Relaxed structures: amorphous SiO2/HfO2 with an oxide layer of 75% Ba and 25% Sm

Each slab has the added oxide between SiO2 below and HfO2 above. Learned potentials melted, quenched and relaxed it. DFT then relaxed only its middle, for up to 12 steps.

A slab (Ba6Hf24O105Si24Sm2), relaxed in r2SCAN:
161
Lattice="10.5 0 0 0 10.5 0 0 0 30" pbc="T T F"
O 3.771 7.743 5.471
O 9.585 5.311 5.574
O 9.933 0.17 5.749
O 9.465 2.635 5.697
O 1.26 6.575 5.748
O 1.648 9.165 5.849
O 5.697 9.625 5.752
O 7.476 1.032 6.112
O 9.752 8.157 6.128
O 6.062 6.858 6.242
Si 2.315 7.725 6.167
Si 10.224 6.617 6.313
Si 5.131 8.196 6.258
O 4.958 1.707 6.448
Si 9.016 1.282 6.465
Si 9.757 3.975 6.503
Si 0.182 9.459 6.465
Si 6.038 0.501 6.574
O 5.662 4.224 6.816
O 0.708 3.971 7.22
Si 4.71 3.021 7.386
O 3.136 3.356 7.414
Si 5.891 5.716 7.416
O 8.655 4.036 7.691
O 2.402 7.455 7.777
O 4.741 8.423 7.829
O 9.818 6.382 7.884
O 0.458 9.829 8.041
O 6.136 0.165 8.134
O 9.345 1.273 8.086
Si 1.774 3.389 8.285
O 4.539 5.926 8.308
O 7.151 5.95 8.405
Si 8.667 5.42 8.525
Si 3.788 7.325 8.584
O 1.317 1.88 8.716
Si 0.189 0.711 8.875
O 5.104 2.772 8.931
O 1.934 4.327 9.54
O 8.023 9.758 9.456
Si 6.523 10.336 9.649
O 9.19 5.388 10.083
O 3.615 7.732 10.116
O 9.914 8.002 10.09
O 10.203 0.193 10.382
Si 5.735 2.695 10.412
O 6.554 1.273 10.495
O 5.722 9.222 10.452
Si 9.153 9.356 10.505
O 6.788 3.862 10.891
Si 9.974 6.591 10.884
Si 1.83 4.847 11.032
O 1.044 6.239 11.012
Si 4.364 8.717 11.241
O 4.486 2.861 11.426
O 3.494 10.093 11.397
O 3.277 5.161 11.651
O 7.135 6.413 11.833
O 8.416 9.07 11.927
O 1.036 3.781 11.978
Ba 9.073 2.194 12.259
Si 6.939 4.853 12.274
O 2.195 1.501 12.374
O 9.522 6.838 12.415
Si 4.145 4.05 12.474
O 4.438 7.991 12.628
Si 8.021 7.561 12.682
Si 3.327 0.353 12.859
O 5.488 4.678 13.064
Si 1.728 2.806 13.157
O 8.063 4.173 13.171
Ba 1.999 7.532 13.407
O 4.606 0.951 13.587
O 3.095 3.6 13.655
O 2.498 9.922 13.89
O 7.443 7.814 14.09
O 0.58 2.499 14.207
O 0.2 8.884 14.962
Sm 1.071 0.424 15.57
Ba 4.557 9.236 15.708
Ba 4.925 2.495 15.788
O 2.483 7.163 16.009
Ba 8.218 9.29 15.953
Ba 9.448 3.692 16.212
O 9.64 1.069 16.407
O 6.314 0.549 16.486
O 3.041 0.84 16.474
O 9.897 6.385 16.577
Hf 0.734 7.82 16.556
O 0.771 9.654 17.626
O 0.8 4.545 18.105
O 4.915 4.673 18.092
O 8.079 4.76 18.239
O 4.881 7.332 18.223
O 4.664 2.038 18.333
O 8.114 2.079 18.325
Sm 2.966 5.953 18.277
O 4.621 9.982 18.295
O 8.121 10.016 18.34
O 1.135 1.801 18.359
O 8.041 7.308 18.386
Hf 6.384 0.678 18.548
Hf 3.006 0.809 18.538
Hf 9.793 0.763 18.502
O 1.004 7.195 18.503
Hf 9.78 5.952 18.698
Hf 6.406 5.968 18.758
Hf 1.089 3.333 19.787
Hf 4.647 3.402 19.848
Hf 4.607 8.592 19.827
O 2.708 9.766 19.84
Hf 8.098 3.359 19.889
O 2.857 4.411 19.872
Hf 1.094 8.608 19.934
Hf 8.114 8.658 19.901
O 9.956 9.776 19.99
O 9.836 4.5 20.149
O 6.354 9.739 20.074
O 6.377 4.552 20.2
O 2.924 1.964 20.284
O 6.375 1.992 20.279
O 9.838 1.975 20.255
O 9.798 7.238 20.348
O 2.943 7.267 20.272
O 6.342 7.233 20.36
O 1.111 3.129 21.976
O 4.617 3.128 21.97
O 8.115 3.13 21.973
O 1.116 8.38 21.986
O 4.618 8.381 21.986
O 8.119 8.383 21.987
O 1.115 0.602 22.173
O 4.615 0.601 22.173
O 8.116 0.602 22.18
O 1.117 5.854 22.174
O 4.617 5.854 22.169
O 8.116 5.857 22.175
Hf 2.865 1.718 22.456
Hf 6.365 1.717 22.458
Hf 9.865 1.72 22.462
Hf 2.867 6.971 22.467
Hf 6.366 6.972 22.466
Hf 9.867 6.972 22.468
Hf 1.115 4.383 23.56
Hf 4.615 4.381 23.555
Hf 8.114 4.381 23.558
Hf 1.115 9.636 23.569
Hf 4.615 9.636 23.57
Hf 8.116 9.634 23.573
O 2.867 3.09 23.925
O 6.364 3.087 23.927
O 9.862 3.089 23.933
O 2.865 8.342 23.94
O 6.367 8.339 23.942
O 9.868 8.342 23.943
O 2.865 0.285 23.991
O 6.362 0.283 23.994
O 9.867 0.285 23.994
O 2.867 5.53 23.988
O 6.363 5.529 23.987
O 9.865 5.53 23.988

A slab (Ba6Hf24O105Si24Sm2), relaxed in r2SCAN:
161
Lattice="10.5 0 0 0 10.5 0 0 0 30" pbc="T T F"
O 0.125 0.099 5.442
O 0.422 7.996 5.499
O 2.744 9.601 5.649
O 8.546 9.056 5.745
O 8.246 1.367 5.866
Si 1.164 9.407 5.907
O 8.871 6.288 6.009
Si 9.131 0.048 6.148
O 7.656 3.997 6.05
Si 9.46 7.758 6.229
O 4.395 0.877 6.598
O 6.388 6.367 6.586
O 4.925 8.612 6.663
Si 7.702 5.45 6.785
Si 3.871 9.848 6.833
Si 7.792 2.586 6.856
O 3.899 6.18 7.306
Si 5.206 7.167 7.346
O 3.931 3.467 7.41
O 6.352 2.299 7.509
O 1.158 9.436 7.519
Si 4.771 2.083 7.642
O 9.299 10.493 7.778
O 9.624 7.905 7.865
O 8.867 2.793 8.067
Si 3.706 4.853 8.242
Si 10.282 9.322 8.325
O 7.91 5.144 8.39
O 3.472 9.816 8.421
O 2.251 5.004 8.94
O 5.641 7.363 8.911
O 4.45 1.598 9.155
Si 8.786 3.986 9.178
O 10.217 4.684 9.403
O 4.805 4.949 9.434
Si 3.491 0.292 9.716
O 0.071 9.456 9.883
Si 1.181 4.65 10.088
Si 5.24 6.374 10.106
O 2.135 0.894 10.278
Ba 7.056 0.742 10.516
O 8.036 9.069 10.46
O 8.208 3.514 10.626
O 1.306 3.208 10.728
O 4.014 7.175 10.79
Si 9.493 8.864 10.972
O 4.067 9.844 10.964
O 6.425 6.121 11.131
O 1.481 5.73 11.235
O 10.014 7.36 11.299
Si 1.827 1.933 11.554
Si 3.635 8.402 11.725
Si 0.932 7.01 11.999
O 2.029 8.239 11.995
O 0.504 1.368 12.346
Si 8.282 3.722 12.293
O 9.803 9.581 12.413
O 3.052 2.155 12.499
Si 5.988 5.605 12.631
O 8.167 2.224 12.835
O 9.548 4.601 12.754
O 4.479 5.284 12.847
O 6.793 0.115 12.866
O 6.942 4.339 12.889
O 4.381 8.454 13.18
Si 10.472 0.231 13.353
O 0.589 6.634 13.55
O 6.525 6.837 13.6
Ba 4.306 0.593 13.929
Si 7.594 1.058 13.879
Si 10.34 5.21 14.087
O 9.135 0.567 14.315
Si 5.364 7.717 14.381
Ba 8.683 8.184 14.533
O 0.943 10.182 14.486
O 0.956 4.197 14.593
Ba 3.497 4.439 15.018
O 6.281 8.833 15.091
O 6.673 1.259 15.188
O 9.411 5.69 15.314
O 4.496 6.84 15.366
Ba 2.333 8.199 15.778
O 4.241 10.11 16.23
Sm 10.196 0.518 16.575
O 8.303 9.739 16.741
Hf 6.117 10.197 16.704
O 2.283 2.772 16.844
O 9.338 2.544 16.948
Sm 0.466 4.193 16.892
O 2.051 5.932 17.028
O 1.415 9.813 17.453
Ba 7.526 6.258 17.554
O 6.237 8.698 18.163
O 6.844 0.927 18.372
O 6.759 4.013 18.358
O 4.181 4.49 18.549
O 4.207 0.962 18.608
O 9.385 4.547 18.605
Hf 3.056 2.715 18.657
Hf 8.214 2.712 18.695
O 3.567 7.983 18.699
O 9.169 8.017 18.68
O 9.407 0.72 18.76
Hf 2.826 6.026 18.871
Hf 8.018 9.652 18.94
Hf 2.762 9.944 18.896
O 1.615 4.11 19.18
O 1.77 1.346 19.43
O 6.364 6.332 19.852
O 1.156 6.446 19.893
Hf 5.607 4.415 20.075
Hf 5.253 8.011 20.083
Hf 5.541 1.002 20.207
Hf 10.472 4.665 20.242
O 1.23 9.467 20.177
Hf 0.131 0.758 20.316
Hf 10.36 7.913 20.254
O 6.775 2.629 20.418
O 6.574 9.688 20.432
O 9.608 2.706 20.52
O 4.161 2.746 20.593
O 4.021 9.772 20.65
O 3.984 6.208 20.659
O 9.232 9.688 20.738
O 9.283 6.219 20.788
O 5.223 0.962 22.329
O 10.475 0.964 22.341
O 5.223 4.469 22.334
O 10.474 4.466 22.342
O 5.222 7.962 22.331
O 10.475 7.961 22.341
O 2.696 0.962 22.527
O 7.947 0.963 22.531
O 2.693 4.466 22.522
O 7.948 4.464 22.532
O 2.693 7.96 22.528
O 7.947 7.964 22.534
Hf 3.812 2.715 22.809
Hf 9.065 2.713 22.822
Hf 3.813 6.214 22.814
Hf 9.065 6.215 22.825
Hf 3.811 9.711 22.811
Hf 9.063 9.714 22.823
Hf 1.23 0.962 23.922
Hf 6.473 0.962 23.916
Hf 1.231 4.463 23.923
Hf 6.477 4.464 23.919
Hf 1.228 7.961 23.926
Hf 6.472 7.963 23.92
O 2.377 2.716 24.338
O 5.18 2.715 24.283
O 7.621 2.713 24.343
O 10.435 2.713 24.296
O 2.377 6.209 24.346
O 5.179 6.222 24.293
O 7.621 6.212 24.347
O 10.432 6.219 24.302
O 2.378 9.71 24.344
O 5.18 9.715 24.284
O 7.622 9.714 24.347
O 10.436 9.715 24.295

A slab (Ba6Hf24O105Si24Sm2), relaxed in r2SCAN:
161
Lattice="10.5 0 0 0 10.5 0 0 0 30" pbc="T T F"
O 7.008 1.477 5.493
O 7.602 4.289 5.526
O 7.91 9.407 5.578
O 3.692 1.853 5.693
O 3.615 4.779 5.794
O 8.846 6.849 5.751
O 2.352 7.379 5.869
O 5.194 10.15 5.897
O 0.074 8.82 6.101
Si 6.789 10.482 6.137
O 2.514 9.981 6.195
Si 7.038 2.917 6.263
Si 9.007 8.393 6.304
Si 3.836 0.393 6.447
Si 3.943 3.288 6.448
Si 7.943 5.652 6.398
Si 2.973 6.073 6.616
Si 1.629 8.667 6.589
O 6.534 6.389 6.71
O 5.534 3.272 6.803
O 8.116 2.613 7.429
O 1.665 5.462 7.367
O 4.109 6.675 7.622
O 2.869 3.189 7.677
O 8.678 5.124 7.762
O 6.96 10.434 7.758
O 8.649 8.45 7.902
O 0.127 3.354 7.981
Si 5.672 6.67 8.042
O 3.984 0.674 8.053
Si 1.584 4.051 8.145
O 1.655 8.47 8.216
Si 9.042 3.619 8.277
O 6.181 8.06 8.738
Si 7.398 9.168 8.678
O 5.913 5.393 9.01
O 1.77 0.123 9.556
Si 3.285 0.829 9.57
O 1.754 4.148 9.748
Si 1.514 8.988 9.723
Ba 6.135 1.902 9.828
O 8.668 3.461 9.843
O 3.654 2.259 10.086
O 7.78 9.694 10.143
O 0.161 8.214 10.245
O 4.313 10.327 10.431
Si 5.584 5.491 10.637
O 9.346 5.867 10.593
O 2.636 8.483 10.755
O 4.072 4.999 10.872
Si 8.547 4.532 11.128
Si 2.458 4.735 11.085
Si 0.1 6.82 11.108
O 6.828 4.58 11.227
O 1.533 6.085 11.206
O 5.716 6.945 11.289
Si 3.406 9.639 11.641
Si 7.793 9.987 11.798
O 7.287 0.984 11.943
O 2.484 0.189 12.333
O 2.319 3.961 12.499
O 9.003 4.023 12.544
O 6.909 8.846 12.525
O 9.249 9.708 12.511
O 10.219 7.178 12.627
Si 5.62 7.896 12.606
O 4.353 8.856 12.656
Si 9.742 8.468 13.518
Ba 0.845 1.221 13.677
Ba 6.801 2.861 13.672
O 5.521 7.074 13.978
O 4.069 2.722 14.123
Si 2.946 3.883 14.073
O 0.574 9.061 14.208
O 3.659 5.311 14.417
O 8.746 7.812 14.552
Ba 10.003 5.344 14.823
O 1.641 3.575 14.994
Si 4.296 6.671 15.069
O 3.108 7.736 15.274
O 6.696 0.958 15.456
O 2.246 0.196 15.75
O 8.605 3.174 15.764
Sm 4.272 1.179 15.867
Hf 1.522 8.865 15.94
Ba 7.153 8.822 16.161
O 5.199 6.511 16.39
O 0.568 7.047 16.817
Hf 7.423 2.145 16.906
O 10.434 9.769 16.901
O 4.97 9.873 16.97
O 5.443 2.696 17.057
Ba 0.354 2.811 17.573
O 8.599 1.078 18.264
O 9.448 4.985 18.52
O 8.691 8.151 18.498
O 3.58 1.401 18.613
O 7.286 3.41 18.556
Sm 4.921 6.657 18.56
Hf 10.311 6.752 18.607
O 3.32 8.37 18.57
Hf 9.897 9.987 18.738
O 4.054 4.59 18.802
Hf 4.63 10.03 18.843
Hf 5.218 2.899 19.101
O 0.794 0.751 19.311
O 6.044 0.948 19.349
O 5.988 8.654 19.413
O 1.505 6.206 19.6
O 0.534 8.534 19.638
O 1.471 3.253 19.783
O 6.744 6.181 19.784
Hf 8.047 4.631 20.074
Hf 2.361 1.462 20.233
Hf 7.675 7.99 20.241
Hf 7.755 1.53 20.258
Hf 2.685 4.718 20.259
Hf 2.358 8.092 20.259
O 3.376 10.015 20.646
O 8.627 10.024 20.577
O 9.132 2.955 20.719
O 6.494 3.131 20.731
O 9.106 6.506 20.708
O 3.743 6.576 20.737
O 3.814 2.939 20.776
O 7.814 1.246 22.367
O 2.564 1.263 22.367
O 7.814 4.747 22.361
O 2.565 4.757 22.36
O 7.814 8.25 22.365
O 2.564 8.266 22.364
O 5.093 1.254 22.56
O 10.343 1.257 22.563
O 5.093 4.754 22.556
O 10.343 4.754 22.562
O 5.093 8.257 22.558
O 10.341 8.259 22.564
Hf 3.978 3.005 22.846
Hf 9.229 3.004 22.848
Hf 3.981 6.506 22.842
Hf 9.231 6.503 22.847
Hf 3.977 10.007 22.849
Hf 9.227 10.006 22.851
Hf 6.566 4.749 23.946
Hf 1.319 4.757 23.949
Hf 6.564 8.25 23.949
Hf 6.563 1.249 23.951
Hf 1.314 1.259 23.954
Hf 1.316 8.26 23.951
O 2.612 3.012 24.322
O 7.858 2.998 24.319
O 2.614 6.509 24.315
O 7.863 6.494 24.32
O 2.609 10.011 24.324
O 7.858 9.995 24.325
O 0.168 3.009 24.379
O 5.417 3.003 24.373
O 0.174 6.509 24.373
O 5.421 6.503 24.37
O 0.167 10.011 24.38
O 5.416 10.002 24.377

A slab (Ba6Hf24O105Si24Sm2), relaxed in r2SCAN:
161
Lattice="10.5 0 0 0 10.5 0 0 0 30" pbc="T T F"
O 0.666 5.363 5.4
O 9.705 2.914 5.482
O 4.953 0.424 5.84
O 2.442 7.147 5.769
O 10.183 0.298 5.909
O 7.594 1.298 5.92
O 0.193 8.203 6.006
O 2.316 9.972 6.007
Si 10.303 4.247 6.215
O 4.221 5.457 6.248
Si 0.956 6.766 6.223
Si 9.18 1.547 6.258
O 5.508 2.968 6.376
Si 6.073 1.426 6.522
O 6.653 5.391 6.513
O 4.506 8.368 6.468
Si 0.749 9.684 6.472
Si 3.874 9.891 6.543
O 9.153 5.271 6.674
Si 3.725 6.947 6.705
Si 5.353 4.503 6.893
O 0.578 3.699 7.537
Si 7.882 5.614 7.519
O 0.909 6.389 7.822
O 9.308 1.839 7.857
O 6.154 0.969 8.088
O 0.769 9.697 8.105
O 3.804 10.355 8.107
O 7.91 7.113 8.169
O 3.369 6.848 8.302
O 5.13 4.514 8.514
Si 10.492 2.656 8.632
O 7.689 4.542 8.74
O 1.204 1.643 9.01
Si 2.011 6.292 9.008
Si 4.909 0.551 9.057
Si 0.774 0.119 9.443
O 4.149 2.056 9.368
O 2.687 4.734 9.399
Si 6.282 4.74 9.66
Si 7.597 7.274 9.771
O 9.745 0.215 10.032
O 10.058 3.404 9.993
Si 3.814 3.571 9.959
O 7.11 8.762 9.981
O 6.37 6.259 10.174
O 1.444 6.93 10.353
O 5.362 10.482 10.454
O 5.37 3.924 10.726
O 1.709 10.089 10.662
O 8.794 6.883 10.771
O 3.018 3.219 11.334
Si 6.462 9.524 11.262
Si 9.232 0.364 11.572
Si 9.898 3.379 11.613
O 7.68 -0.001 11.779
O 8.816 4.533 11.981
Si 1.451 6.802 11.981
O 9.374 1.914 12.065
Si 8.973 6.149 12.23
Si 1.381 9.802 12.27
O 0.76 3.652 12.445
O 2.523 5.659 12.428
O 5.666 8.82 12.395
O 10.244 9.921 12.42
Si 2.362 4.009 12.606
O 0.019 6.438 12.587
O 1.869 8.246 12.571
Ba 4.374 1.252 12.676
O 2.1 0.227 13.318
O 7.936 6.646 13.344
O 3.099 3.43 13.867
Ba 5.076 6.706 13.868
O 5.654 1.886 14.517
O 9.211 8.441 14.927
Si 8.095 7.32 14.955
Ba 1.087 2.221 15.164
O 6.651 7.999 15.307
O 1.033 4.725 15.654
Ba 1.083 8.712 15.709
Ba 7.641 0.055 15.926
O 4.813 4.985 15.852
O 8.235 6.027 15.913
Hf 5.006 3.003 15.961
O 10.442 0.179 16.698
O 3.246 2.638 16.872
Sm 2.691 5.317 16.881
O 10.022 2.757 17.026
O 3.186 7.537 16.998
O 6.26 2.077 17.122
Sm 9.783 4.931 17.096
O 0.416 6.904 17.299
Ba 6.371 7.038 17.889
Hf 10.12 1.28 18.238
O 8.167 0.722 18.447
O 1.693 4.146 18.642
O 8.581 8.511 18.729
O 8.101 3.585 18.804
O 4.855 9.037 18.823
O 1.343 9.139 18.844
Hf 3.169 2.577 18.929
O 4.983 3.749 18.853
Hf 3.142 7.962 18.931
Hf 10.382 7.605 19.041
Hf 6.605 2.183 19.084
O 1.637 1.285 19.238
O 4.165 6.279 19.366
O 4.534 1.236 19.476
O 9.75 5.728 19.497
O 1.652 6.715 19.832
O 6.787 5.838 20.187
Hf 8.301 9.842 20.212
O 9.936 0.602 20.296
Hf 1.268 4.848 20.43
O 6.77 0.675 20.471
Hf 8.335 4.59 20.456
Hf 5.058 4.92 20.483
Hf 5.076 10.034 20.51
Hf 1.216 10.222 20.56
O 3.08 3.741 20.805
O 3.122 9.196 20.847
O 6.592 3.372 20.901
O 10.186 3.656 20.921
O 6.638 8.727 20.897
O 10.195 8.7 20.881
O 1.381 1.673 22.493
O 4.884 1.67 22.489
O 8.383 1.674 22.488
O 1.39 6.923 22.475
O 4.884 6.921 22.486
O 8.383 6.924 22.479
O 1.389 4.198 22.678
O 4.887 4.198 22.678
O 8.387 4.201 22.676
O 4.889 9.449 22.685
O 1.388 9.453 22.672
O 8.385 9.451 22.679
Hf 3.138 3.082 22.972
Hf 6.637 3.084 22.968
Hf 10.136 3.086 22.973
Hf 3.136 8.335 22.964
Hf 6.637 8.336 22.969
Hf 10.137 8.338 22.958
Hf 1.386 0.418 24.073
Hf 4.888 0.421 24.074
Hf 8.387 0.422 24.072
Hf 1.39 5.675 24.061
Hf 4.888 5.669 24.069
Hf 8.388 5.674 24.064
O 3.136 1.714 24.448
O 6.635 1.715 24.443
O 10.13 1.718 24.45
O 3.131 6.967 24.439
O 6.64 6.964 24.441
O 10.138 6.969 24.429
O 3.139 4.524 24.494
O 6.638 4.522 24.492
O 10.139 4.529 24.492
O 3.133 9.772 24.493
O 6.639 9.773 24.5
O 10.139 9.774 24.489

A slab (Ba6Hf24O105Si24Sm2), relaxed in r2SCAN:
161
Lattice="10.5 0 0 0 10.5 0 0 0 30" pbc="T T F"
O 9.567 7.525 5.419
O 6.724 8.22 5.398
O 1.742 6.793 5.875
O 4.538 7.1 5.919
Si 8.147 7.855 6.187
Si 5.357 8.448 6.336
Si 0.199 6.823 6.398
O 7.968 3.675 6.568
O 10.166 5.298 6.647
Si 3.17 6.574 6.647
O 4.016 9.436 6.678
O 5.403 3.307 6.848
O 6.979 1.038 6.86
O 3.407 5.007 6.899
O 7.877 6.436 7.032
O 8.493 9.266 6.969
Si 6.842 2.643 7.196
Si 8.683 5.002 7.253
O 6.141 8.973 7.693
Si 7.304 10.127 7.681
Si 4.506 4.257 7.815
O 0.11 7.643 7.8
O 3.148 7.397 8.052
Si 3.329 9.028 8.127
O 1.824 9.548 8.376
O 5.345 5.358 8.728
O 6.963 2.756 8.806
O 3.683 3.305 8.826
O 8.854 4.557 8.827
Si 0.592 8.653 8.963
O 7.638 0.006 9.208
O 4.172 9.455 9.443
O 10.077 9.801 9.447
O 9.391 1.949 9.453
Si 8.355 3.225 9.589
Si 9.036 0.409 9.892
O 0.901 7.564 10.092
Si 5.31 5.697 10.329
Si 3.757 3.089 10.461
O 4.444 7.042 10.688
Si 4.881 8.67 10.655
O 6.422 8.74 10.802
O 4.436 1.692 11.036
O 4.656 4.357 11.023
O 6.755 5.869 11.026
O 8.181 3.747 11.145
O 2.318 3.173 11.187
O 9.334 6.299 11.376
O 8.882 0.388 11.518
Si 0.406 6.858 11.482
Si 8.119 5.322 11.721
O 4.101 9.479 11.905
O 1.379 5.787 12.054
O 0.117 2.217 12.201
Si 4.032 0.6 12.265
O 0.425 8.251 12.352
Si 1.693 2.465 12.508
O 2.506 1.034 12.651
Si 9.651 1.086 12.79
Ba 7.093 9.386 13.006
Ba 3.235 6.868 13.307
O 7.858 5.215 13.358
O 5.052 0.765 13.486
O 0.077 0.04 13.6
Ba 5.973 3.198 13.562
O 8.428 1.542 13.762
Si 0.254 8.894 13.801
O 1.699 3.143 13.966
O 3.953 4.462 14.124
O 9.304 8.457 14.304
O 6.851 7.416 14.617
Si 7.531 5.976 14.836
O 1.502 8.631 14.763
Si 2.654 4.089 14.975
O 1.833 5.419 15.406
Si 8.226 1.307 15.451
O 7.815 10.241 15.593
O 6.478 5.083 15.736
O 4.091 7.385 15.728
O 6.881 2.129 15.823
O 8.806 6.274 15.792
Ba 1.361 0.696 16.085
Hf 8.474 8.356 16.123
O 9.541 1.793 16.181
O 2.881 3.099 16.256
Ba 5.064 10.411 16.267
Sm 2.006 7.34 16.706
Ba 10.285 4.239 16.928
Hf 5.378 6.543 16.936
O 6.619 8.307 17.12
O 10.193 8.633 17.114
O 2.74 9.432 17.469
Sm 6.583 3.327 17.792
O 4.806 4.677 18.149
O 4.734 1.941 18.154
O 1.637 1.82 18.331
O 3.844 6.983 18.267
Hf 3.144 3.259 18.358
O 1.817 4.84 18.398
O 8.385 4.332 18.496
O 6.578 6.518 18.75
O 8.422 9.953 18.712
O 10.167 6.496 18.802
O 5.136 9.976 18.761
Hf 10.042 8.542 19.15
Hf 6.73 8.63 19.245
Hf 3.433 8.799 19.215
O 1.582 7.888 19.591
O 6.865 1.988 19.706
Hf 8.466 5.658 19.933
Hf 5.014 1.074 20.049
Hf 1.334 5.869 20.04
O 8.413 7.76 20.038
Hf 5.017 5.906 20.072
Hf 8.493 0.896 20.196
O 10.086 2.073 20.168
O 5.052 7.902 20.243
Hf 1.396 1.282 20.251
O 3.262 2.343 20.251
O 10.414 10.061 20.535
O 3.207 5.133 20.617
O 3.124 10.273 20.58
O 6.662 4.888 20.695
O 10.221 4.899 20.727
O 6.731 10.14 20.733
O 1.464 0.872 22.322
O 4.976 0.873 22.319
O 8.469 0.879 22.319
O 1.472 6.121 22.314
O 4.967 6.124 22.317
O 8.468 6.126 22.314
O 1.47 3.592 22.51
O 4.968 3.594 22.507
O 8.469 3.599 22.514
O 1.467 8.844 22.512
O 4.968 8.846 22.516
O 8.468 8.849 22.511
Hf 3.219 4.71 22.797
Hf 6.718 4.713 22.797
Hf 10.22 4.71 22.797
Hf 3.218 9.958 22.802
Hf 6.718 9.964 22.804
Hf 10.218 9.964 22.803
Hf 1.468 2.125 23.905
Hf 4.969 2.127 23.901
Hf 8.468 2.126 23.906
Hf 1.467 7.372 23.9
Hf 4.967 7.373 23.903
Hf 8.467 7.376 23.899
O 3.22 0.829 24.272
O 6.722 0.831 24.279
O 10.216 0.831 24.28
O 3.219 3.271 24.327
O 6.716 3.274 24.326
O 10.219 3.273 24.329
O 3.218 6.077 24.272
O 6.717 6.08 24.271
O 10.22 6.08 24.268
O 3.215 8.52 24.331
O 6.718 8.522 24.329
O 10.216 8.521 24.327

A slab (Ba6Hf24O105Si24Sm2), relaxed in r2SCAN:
161
Lattice="10.5 0 0 0 10.5 0 0 0 30" pbc="T T F"
O 8.241 4.316 5.352
O 5.349 4.508 5.484
O 0.232 5.026 5.471
O 10.277 2.437 5.873
O 2.716 5.594 5.885
O 0.695 7.567 5.941
Si 9.689 3.949 6.057
O 0.072 10.287 6.12
Si 6.854 4.629 6.166
O 8.18 1.117 6.314
Si 1.188 6.043 6.289
O 2.595 9.152 6.3
Si 3.985 4.705 6.41
O 5.634 1.477 6.533
O 3.477 3.138 6.648
Si 0.996 9.025 6.608
Si 9.772 1.103 6.672
O 6.851 6.189 6.676
O 5.046 8.304 7.113
Si 7.044 1.832 7.228
Si 4.295 1.884 7.346
O 6.988 3.467 7.318
Si 3.743 9.258 7.449
Si 5.669 6.847 7.616
O 3.729 0.395 7.663
O 9.613 4.097 7.684
O 4.532 5.652 7.66
O 0.929 5.877 7.9
O 0.747 9.041 8.219
O 9.845 1.242 8.323
O 7.288 1.22 8.724
O 4.702 2.615 8.73
Si 10.188 5.199 8.723
O 3.22 8.6 8.842
O 8.946 6.193 9.007
O 6.398 7.083 9.041
Si 8.765 1.274 9.492
Si 1.697 8.865 9.54
Si 7.51 6.08 9.824
O 0.325 4.479 9.992
O 6.968 4.635 10.054
Si 4.07 2.672 10.236
O 3.022 3.942 10.193
O 8.797 10.376 10.325
O 3.249 1.281 10.402
O 1.406 7.509 10.41
O 8.927 2.48 10.477
O 1.463 10.128 10.527
Ba 6.207 9.406 10.613
Si 1.567 3.996 10.89
O 7.603 6.882 11.27
Si 1.974 0.96 11.402
O 1.283 2.511 11.48
O 5.072 2.69 11.48
Sm 7.231 3.115 11.689
Si 1.648 6.91 11.907
Si 8.863 0.105 11.986
O 1.574 5.247 11.994
O 7.426 0.807 12.31
O 3.14 7.302 12.362
O 8.68 9.029 12.392
O 10.266 0.577 12.544
Si 7.29 6.341 12.798
O 0.366 7.398 12.826
O 5.017 9.104 12.825
O 2.486 0.59 12.879
O 7.671 4.813 13.042
O 5.727 6.623 13.119
Si 4.452 7.683 13.306
Si 9.527 8.191 13.469
O 8.402 7.034 13.832
Ba 5.053 0.87 13.94
Ba 10.21 4.885 14.069
Sm 0.908 0.284 14.503
O 9.959 9.009 14.75
O 3.955 7.533 14.81
O 10.353 2.218 14.969
O 7.511 2.51 15.148
O 1.471 5.991 15.712
O 2.991 0.868 15.769
Si 8.967 2.525 15.85
O 9.285 4.095 16.311
Hf 2.889 7.06 16.426
O 1.687 9.18 16.454
Ba 1.793 3.585 16.616
Ba 6.755 4.744 16.608
Si 2.906 10.177 16.877
O 3.98 5.398 16.961
O 4.139 9.099 17.035
O 9.063 1.468 17.103
Ba 9.546 8.756 17.567
O 2.878 0.387 18.374
O 8.06 6.569 18.411
O 2.937 7.125 18.59
O 0.294 6.786 18.724
O 0.139 0.238 18.844
O 3.02 3.491 18.847
O 5.521 3.495 18.757
O 0.341 3.579 18.823
O 8.225 3.651 18.815
O 5.454 7.052 18.823
O 5.442 0.103 19.004
Hf 9.525 1.949 19.005
Hf 4.133 5.325 19.055
Hf 4.327 8.762 19.077
Hf 9.446 5.284 19.175
Hf 4.206 1.827 19.291
O 7.87 8.933 19.828
Hf 6.989 7.087 20.142
O 7.912 1.584 20.153
Hf 1.492 7.144 20.247
O 2.715 8.951 20.238
Hf 6.851 3.589 20.341
Hf 1.376 0.028 20.351
Hf 1.634 3.562 20.449
O 2.643 5.387 20.438
Hf 6.817 10.444 20.497
O 2.68 1.719 20.584
O 7.972 5.357 20.633
O 5.466 5.228 20.686
O 0.187 1.894 20.802
O 5.489 1.9 20.84
O 0.195 5.269 20.815
O 5.524 8.735 20.805
O 0.309 8.79 20.814
O 3.737 0.054 22.416
O 8.987 0.056 22.418
O 3.739 3.56 22.417
O 8.988 3.553 22.418
O 3.738 7.055 22.417
O 8.987 7.057 22.417
O 1.014 0.053 22.614
O 6.267 0.056 22.614
O 1.018 3.555 22.613
O 6.267 3.555 22.615
O 1.016 7.051 22.614
O 6.266 7.057 22.613
Hf 5.155 1.804 22.898
Hf 10.403 1.805 22.9
Hf 5.153 5.306 22.901
Hf 10.403 5.302 22.901
Hf 5.153 8.806 22.899
Hf 10.402 8.802 22.9
Hf 2.489 0.053 24.001
Hf 7.741 0.055 24.005
Hf 2.491 3.554 24.004
Hf 7.74 3.554 24.004
Hf 2.49 7.052 24.004
Hf 7.739 7.055 24.003
O 1.345 1.805 24.427
O 3.787 1.806 24.369
O 6.595 1.804 24.429
O 9.037 1.808 24.375
O 1.344 5.303 24.43
O 3.787 5.308 24.376
O 6.593 5.306 24.428
O 9.034 5.306 24.372
O 1.346 8.803 24.424
O 3.788 8.805 24.374
O 6.596 8.807 24.427
O 9.038 8.805 24.376
